Relaxed structures from a DFT study of Pd on Sn's site in SnO2 (P42/mnm)

They can include metastable forms, forms that only their symmetry keeps from distorting, and reference structures, such as a clean host or a free molecule. Many lattices were held, and may come from another functional. Learned potentials proposed many of the starting structures, and made any amorphous part.

A supercell with the defect (80 O, 1 Pd and 39 Sn atoms), relaxed in r2SCAN:
120
Lattice="9.5191 -4.7596 -6.4013 -4.7596 -9.5191 6.4013 -9.5191 4.7596 -6.4013" pbc="T T T"
O 0.903 -0.904 -11.243
O 1.436 -3.29 -9.611
O -1.452 -1.451 -9.593
Sn 0 0 -9.619
O -3.284 1.444 -9.609
O -3.833 -5.686 -8
O -0.936 -3.842 -7.999
O 3.828 -3.831 -8.005
Sn -2.385 -2.379 -8.001
Sn 2.369 -2.38 -8.003
O -3.839 -0.92 -7.999
O 0.921 -0.924 -8.008
O -5.685 0.937 -8.007
O -3.34 -8.099 -6.402
O -1.477 -6.245 -6.401
O 3.303 -6.213 -6.401
Sn -4.758 -4.76 -6.401
Sn -0.015 -4.771 -6.401
Sn 4.756 -4.755 -6.401
O -3.308 -3.303 -6.401
O 1.444 -3.309 -6.401
O 6.202 -3.295 -6.401
O -1.456 -1.455 -6.402
O -6.219 -1.449 -6.401
Sn -4.766 0.012 -6.401
Sn 0 0 -6.401
O -8.056 1.441 -6.401
O -3.299 1.458 -6.401
O -5.663 -8.615 -4.842
O -0.926 -8.603 -4.802
O 3.841 -8.593 -4.802
Sn -7.126 -7.15 -4.812
Sn -2.403 -7.167 -4.801
Sn 2.38 -7.139 -4.801
Sn 7.162 -7.112 -4.801
O -3.833 -5.686 -4.802
O 0.919 -5.686 -4.802
O 5.686 -5.676 -4.802
O -5.679 -3.831 -4.799
O -0.936 -3.842 -4.804
O 3.829 -3.831 -4.797
Sn -7.139 -2.38 -4.801
Sn -2.385 -2.378 -4.802
Sn 2.37 -2.38 -4.8
O -8.6 -0.929 -4.798
O -3.839 -0.92 -4.803
O 0.921 -0.924 -4.794
O -5.685 0.937 -4.797
Sn -7.152 2.39 -4.812
O -1.475 -10.964 -3.207
Sn 0.001 -9.523 -3.2
Sn 4.77 -9.515 -3.201
O -3.308 -8.068 -3.192
O 1.457 -8.067 -3.202
O 6.22 -8.054 -3.208
O -6.195 -6.229 -3.209
O -1.461 -6.225 -3.209
O 3.303 -6.212 -3.202
Sn -9.518 -4.764 -3.201
Sn -4.749 -4.755 -3.2
Sn -0.01 -4.764 -3.201
Sn 4.759 -4.756 -3.2
O -8.062 -3.308 -3.2
O -3.299 -3.295 -3.193
O 1.435 -3.29 -3.192
O -10.98 -1.465 -3.193
O -6.217 -1.452 -3.2
O -1.451 -1.451 -3.21
Sn -9.529 -0.004 -3.2
Sn -4.76 0.004 -3.201
Sn 0 0 -3.184
O -3.284 1.444 -3.194
Sn 2.393 -11.91 -1.59
O 0.926 -10.456 -1.605
O -5.68 -8.595 -1.607
O -0.921 -8.599 -1.598
O 3.84 -8.591 -1.603
Sn -7.129 -7.139 -1.602
Sn -2.374 -7.141 -1.599
Sn 2.38 -7.139 -1.6
O -8.588 -5.688 -1.604
O -3.824 -5.677 -1.597
O 0.919 -5.688 -1.603
O -10.445 -3.844 -1.599
O -5.679 -3.833 -1.599
O -0.927 -3.833 -1.599
Sn -11.921 -2.407 -1.6
Sn -7.139 -2.38 -1.601
Sn -2.357 -2.352 -1.6
Sn 2.367 -2.369 -1.589
O -8.6 -0.926 -1.599
O -3.833 -0.916 -1.599
O 0.903 -0.905 -1.56
O -1.461 -10.977 0
O 3.296 -10.96 0
Sn 0.006 -9.531 0
O -3.303 -8.064 0
O 1.459 -8.07 0
O -10.961 -6.224 0
O -6.204 -6.211 0
O -1.452 -6.216 0
Sn -9.515 -4.765 0
Sn -0.001 -4.759 0
Sn -4.744 -4.748 0
O -8.063 -3.306 0
O -3.283 -3.274 0
O -1.42 -1.42 0
Pd 0 0 0
O 0.926 -10.456 1.605
O -5.68 -8.596 1.607
O -0.921 -8.599 1.598
Sn -7.129 -7.139 1.602
Sn -2.374 -7.141 1.599
O -8.588 -5.688 1.604
O -3.824 -5.677 1.597
O -0.926 -3.833 1.599
O -1.476 -10.963 3.207
O -3.308 -8.068 3.192
O -6.195 -6.229 3.209
O -5.663 -8.615 4.842
